Relaxed structures from a DFT study of atomic Rh adsorbed on Rh(111) precovered with 3.0 PF3 per nm²

They can include metastable forms and reference structures, such as a clean host or a free molecule. Learned potentials proposed many of the starting structures, and made any amorphous part.

A slab (F9P3Rh65), relaxed in rev-vdW-DF2 with the first 32 atoms held:
77
Lattice="10.7803 0 0 -5.3901 9.336 0 0 0 22.5" pbc="T T F"
Rh 0 1.556 6
Rh 2.695 1.556 6
Rh 5.39 1.556 6
Rh 8.085 1.556 6
Rh -1.347 3.89 6
Rh 1.347 3.89 6
Rh 4.043 3.89 6
Rh 6.738 3.89 6
Rh -2.695 6.224 6
Rh 0 6.224 6
Rh 2.695 6.224 6
Rh 5.39 6.224 6
Rh -4.043 8.558 6
Rh -1.348 8.558 6
Rh 1.348 8.558 6
Rh 4.043 8.558 6
Rh 1.347 0.778 8.2
Rh 4.043 0.778 8.2
Rh 6.738 0.778 8.2
Rh 9.433 0.778 8.2
Rh 0 3.112 8.2
Rh 2.695 3.112 8.2
Rh 5.39 3.112 8.2
Rh 8.085 3.112 8.2
Rh -1.347 5.446 8.2
Rh 1.347 5.446 8.2
Rh 4.043 5.446 8.2
Rh 6.738 5.446 8.2
Rh -2.695 7.78 8.2
Rh 0 7.78 8.2
Rh 2.695 7.78 8.2
Rh 5.39 7.78 8.2
Rh 2.696 0.004 10.379
Rh 5.381 0.003 10.38
Rh 8.083 0.003 10.378
Rh 1.349 2.326 10.358
Rh 4.04 2.344 10.378
Rh 6.734 2.334 10.373
Rh 9.426 2.338 10.363
Rh -0.007 4.676 10.369
Rh 2.698 4.674 10.377
Rh 5.376 4.671 10.392
Rh 8.077 4.675 10.354
Rh -1.356 7.011 10.394
Rh 1.341 7.002 10.36
Rh 4.046 7.008 10.375
Rh 6.733 6.995 10.367
Rh 5.383 9.33 10.38
Rh 0 1.563 12.525
Rh 2.67 1.563 12.525
Rh 5.394 1.564 12.53
Rh 8.076 1.572 12.541
Rh 1.33 3.893 12.527
Rh 6.701 3.861 12.542
Rh 0.004 6.212 12.538
Rh 2.667 6.243 12.525
Rh 5.389 6.231 12.534
Rh -4.054 8.562 12.528
Rh 1.34 8.561 12.525
Rh -1.286 3.856 12.557
Rh -2.715 6.266 12.551
Rh 4.022 3.898 12.724
Rh -1.351 8.565 12.713
Rh 4.031 8.565 12.715
Rh 8.088 4.645 14.428
P -1.318 8.598 14.848
P 4.03 8.588 14.85
P 3.836 3.939 14.852
F 4.988 0.294 15.617
F 9.875 0.554 15.621
F 3.163 2.731 15.614
F 3.029 5.098 15.563
F -0.866 7.304 15.643
F 4.93 7.558 15.641
F 2.686 8.34 15.64
F -2.653 8.865 15.647
F 5.139 4.035 15.75

A slab (F9P3Rh65), relaxed in rev-vdW-DF2 with the first 32 atoms held:
77
Lattice="10.7803 0 0 -5.3901 9.336 0 0 0 22.5" pbc="T T F"
Rh 0 1.556 6
Rh 2.695 1.556 6
Rh 5.39 1.556 6
Rh 8.085 1.556 6
Rh -1.347 3.89 6
Rh 1.347 3.89 6
Rh 4.043 3.89 6
Rh 6.738 3.89 6
Rh -2.695 6.224 6
Rh 0 6.224 6
Rh 2.695 6.224 6
Rh 5.39 6.224 6
Rh -4.043 8.558 6
Rh -1.348 8.558 6
Rh 1.348 8.558 6
Rh 4.043 8.558 6
Rh 1.347 0.778 8.2
Rh 4.043 0.778 8.2
Rh 6.738 0.778 8.2
Rh 9.433 0.778 8.2
Rh 0 3.112 8.2
Rh 2.695 3.112 8.2
Rh 5.39 3.112 8.2
Rh 8.085 3.112 8.2
Rh -1.347 5.446 8.2
Rh 1.347 5.446 8.2
Rh 4.043 5.446 8.2
Rh 6.738 5.446 8.2
Rh -2.695 7.78 8.2
Rh 0 7.78 8.2
Rh 2.695 7.78 8.2
Rh 5.39 7.78 8.2
Rh 0.001 0.009 10.396
Rh 5.383 -0.001 10.377
Rh 8.077 0.005 10.371
Rh -1.346 2.334 10.377
Rh 1.34 2.329 10.373
Rh 4.037 2.34 10.362
Rh 6.737 2.341 10.382
Rh -0.013 4.672 10.36
Rh 2.701 4.671 10.373
Rh 5.395 4.672 10.386
Rh 8.08 4.664 10.378
Rh -1.359 7.012 10.38
Rh 1.345 7.008 10.365
Rh 4.042 7.007 10.352
Rh 6.726 7.007 10.368
Rh -2.702 9.333 10.376
Rh 8.069 1.547 12.531
Rh 2.701 1.573 12.526
Rh 5.375 1.561 12.521
Rh -1.346 3.911 12.528
Rh 1.341 3.905 12.523
Rh 4.016 3.892 12.538
Rh -2.702 6.23 12.523
Rh -0.008 6.215 12.526
Rh -4.056 8.549 12.539
Rh 1.345 8.562 12.539
Rh 4.018 8.601 12.538
Rh 2.622 6.195 12.563
Rh 5.421 6.217 12.551
Rh -0.004 1.568 12.725
Rh 6.731 3.884 12.714
Rh -1.356 8.564 12.717
Rh 4.015 7.011 14.431
P 6.711 3.845 14.85
P 0.101 1.714 14.854
P -1.354 8.554 14.851
F 4.512 0.5 15.642
F 1.502 1.849 15.573
F 7.14 2.539 15.626
F -0.625 2.897 15.61
F 5.357 4.102 15.632
F -0.479 7.496 15.632
F -2.705 8.315 15.636
F 10.317 0.534 15.75
F 7.601 4.872 15.655

A slab (F9P3Rh65), relaxed in rev-vdW-DF2 with the first 32 atoms held:
77
Lattice="10.7803 0 0 -5.3901 9.336 0 0 0 22.5" pbc="T T F"
Rh 0 1.556 6
Rh 2.695 1.556 6
Rh 5.39 1.556 6
Rh 8.085 1.556 6
Rh -1.347 3.89 6
Rh 1.347 3.89 6
Rh 4.043 3.89 6
Rh 6.738 3.89 6
Rh -2.695 6.224 6
Rh 0 6.224 6
Rh 2.695 6.224 6
Rh 5.39 6.224 6
Rh -4.043 8.558 6
Rh -1.348 8.558 6
Rh 1.348 8.558 6
Rh 4.043 8.558 6
Rh 1.347 0.778 8.2
Rh 4.043 0.778 8.2
Rh 6.738 0.778 8.2
Rh 9.433 0.778 8.2
Rh 0 3.112 8.2
Rh 2.695 3.112 8.2
Rh 5.39 3.112 8.2
Rh 8.085 3.112 8.2
Rh -1.347 5.446 8.2
Rh 1.347 5.446 8.2
Rh 4.043 5.446 8.2
Rh 6.738 5.446 8.2
Rh -2.695 7.78 8.2
Rh 0 7.78 8.2
Rh 2.695 7.78 8.2
Rh 5.39 7.78 8.2
Rh 2.691 0.002 10.38
Rh 8.083 0.002 10.379
Rh 10.774 0.001 10.384
Rh -1.348 2.341 10.365
Rh 1.346 2.336 10.377
Rh 4.035 2.333 10.357
Rh 6.74 2.332 10.373
Rh -2.694 4.675 10.352
Rh -0.005 4.671 10.392
Rh 2.682 4.672 10.381
Rh 5.381 4.677 10.371
Rh -1.349 7.007 10.399
Rh 1.336 7.002 10.359
Rh 4.039 7.008 10.378
Rh 6.736 7.003 10.364
Rh -0.007 9.333 10.377
Rh -0.01 1.557 12.525
Rh 2.692 1.564 12.528
Rh 5.383 1.573 12.53
Rh 8.069 1.572 12.536
Rh 4.045 3.894 12.528
Rh -0.001 6.232 12.541
Rh 2.683 6.234 12.526
Rh 5.383 6.218 12.539
Rh -2.72 6.269 12.542
Rh -4.052 8.564 12.528
Rh 1.345 8.56 12.528
Rh -1.328 3.863 12.552
Rh 6.671 3.863 12.557
Rh 1.352 3.895 12.712
Rh -1.349 8.569 12.722
Rh 4.033 8.562 12.713
Rh 8.055 4.679 14.434
P 1.381 3.879 14.847
P 4.017 8.559 14.847
P -1.295 8.7 14.853
F 3.164 0.392 15.609
F 8.86 0.479 15.633
F 0.75 2.66 15.629
F 2.752 3.938 15.626
F 0.645 5.031 15.647
F 3.197 7.455 15.625
F 5.376 8.398 15.637
F 0.054 9.062 15.592
F -1.657 7.429 15.729

A slab (F9P3Rh65), relaxed in rev-vdW-DF2 with the first 32 atoms held:
77
Lattice="10.7803 0 0 -5.3901 9.336 0 0 0 22.5" pbc="T T F"
Rh 0 1.556 6
Rh 2.695 1.556 6
Rh 5.39 1.556 6
Rh 8.085 1.556 6
Rh -1.347 3.89 6
Rh 1.347 3.89 6
Rh 4.043 3.89 6
Rh 6.738 3.89 6
Rh -2.695 6.224 6
Rh 0 6.224 6
Rh 2.695 6.224 6
Rh 5.39 6.224 6
Rh -4.043 8.558 6
Rh -1.348 8.558 6
Rh 1.348 8.558 6
Rh 4.043 8.558 6
Rh 1.347 0.778 8.2
Rh 4.043 0.778 8.2
Rh 6.738 0.778 8.2
Rh 9.433 0.778 8.2
Rh 0 3.112 8.2
Rh 2.695 3.112 8.2
Rh 5.39 3.112 8.2
Rh 8.085 3.112 8.2
Rh -1.347 5.446 8.2
Rh 1.347 5.446 8.2
Rh 4.043 5.446 8.2
Rh 6.738 5.446 8.2
Rh -2.695 7.78 8.2
Rh 0 7.78 8.2
Rh 2.695 7.78 8.2
Rh 5.39 7.78 8.2
Rh -0.003 0.006 10.363
Rh 2.694 0.006 10.364
Rh 5.388 0.011 10.386
Rh 8.077 0.005 10.358
Rh 1.345 2.345 10.376
Rh 4.043 2.333 10.372
Rh 6.724 2.33 10.386
Rh 9.419 2.335 10.377
Rh -2.696 4.675 10.378
Rh -0.004 4.671 10.376
Rh 2.684 4.664 10.377
Rh 5.384 4.667 10.364
Rh -4.039 6.999 10.37
Rh -1.355 6.999 10.378
Rh 1.339 7.014 10.38
Rh 4.035 7.002 10.363
Rh -0.015 1.547 12.535
Rh 2.672 1.553 12.526
Rh -1.367 3.886 12.528
Rh 4.032 3.912 12.527
Rh 6.719 3.899 12.524
Rh -0.002 6.243 12.531
Rh 2.696 6.241 12.531
Rh 5.369 6.214 12.53
Rh -4.045 8.581 12.527
Rh -1.363 8.564 12.522
Rh 8.084 1.619 12.555
Rh 1.301 8.532 12.567
Rh 4.134 8.504 12.555
Rh 5.364 1.569 12.747
Rh 1.334 3.896 12.713
Rh -2.704 6.229 12.712
Rh 2.78 9.322 14.405
P 1.277 3.892 14.846
P -2.758 6.278 14.847
P 5.192 1.606 14.87
F 4.153 0.682 15.616
F 1.857 2.657 15.642
F 4.882 2.945 15.645
F -0.108 3.975 15.604
F 7.699 4.957 15.649
F -3.78 7.225 15.591
F 2.02 5.028 15.654
F -1.467 6.704 15.651
F 6.458 1.185 15.791

A slab (F9P3Rh64), relaxed in rev-vdW-DF2 with the first 32 atoms held:
76
Lattice="10.7803 0 0 -5.3901 9.336 0 0 0 22.5" pbc="T T F"
Rh 0 1.556 6
Rh 2.695 1.556 6
Rh 5.39 1.556 6
Rh 8.085 1.556 6
Rh -1.347 3.89 6
Rh 1.347 3.89 6
Rh 4.043 3.89 6
Rh 6.738 3.89 6
Rh -2.695 6.224 6
Rh 0 6.224 6
Rh 2.695 6.224 6
Rh 5.39 6.224 6
Rh -4.043 8.558 6
Rh -1.348 8.558 6
Rh 1.348 8.558 6
Rh 4.043 8.558 6
Rh 1.347 0.778 8.2
Rh 4.043 0.778 8.2
Rh 6.738 0.778 8.2
Rh 9.433 0.778 8.2
Rh 0 3.112 8.2
Rh 2.695 3.112 8.2
Rh 5.39 3.112 8.2
Rh 8.085 3.112 8.2
Rh -1.347 5.446 8.2
Rh 1.347 5.446 8.2
Rh 4.043 5.446 8.2
Rh 6.738 5.446 8.2
Rh -2.695 7.78 8.2
Rh 0 7.78 8.2
Rh 2.695 7.78 8.2
Rh 5.39 7.78 8.2
Rh 0.002 0.005 10.362
Rh 2.693 0.006 10.363
Rh 5.38 0.01 10.379
Rh 8.075 0.006 10.358
Rh 1.351 2.346 10.375
Rh 4.042 2.334 10.377
Rh 6.724 2.34 10.377
Rh 9.422 2.345 10.364
Rh -2.696 4.676 10.381
Rh 0 4.668 10.377
Rh 2.686 4.658 10.377
Rh 5.383 4.668 10.362
Rh -4.04 7 10.376
Rh -1.356 7 10.38
Rh 1.332 7.006 10.365
Rh 4.039 6.999 10.363
Rh -0.018 1.549 12.52
Rh 2.678 1.545 12.527
Rh 8.095 1.555 12.524
Rh -1.367 3.879 12.527
Rh 4.04 3.911 12.528
Rh 6.723 3.896 12.521
Rh 0.002 6.245 12.529
Rh 2.693 6.245 12.52
Rh 5.36 6.234 12.528
Rh -4.066 8.58 12.525
Rh -1.359 8.565 12.521
Rh 1.352 8.551 12.527
Rh 4.032 8.566 12.525
Rh 5.387 1.558 12.711
Rh 1.335 3.896 12.707
Rh -2.71 6.232 12.705
P 5.409 1.574 14.848
P 1.315 3.856 14.843
P -2.744 6.267 14.842
F 4.499 0.56 15.642
F 6.758 1.296 15.615
F 1.937 2.621 15.604
F 4.995 2.886 15.622
F -0.061 3.898 15.615
F 7.673 4.952 15.634
F -1.431 6.639 15.633
F -3.725 7.246 15.595
F 2.047 4.994 15.65
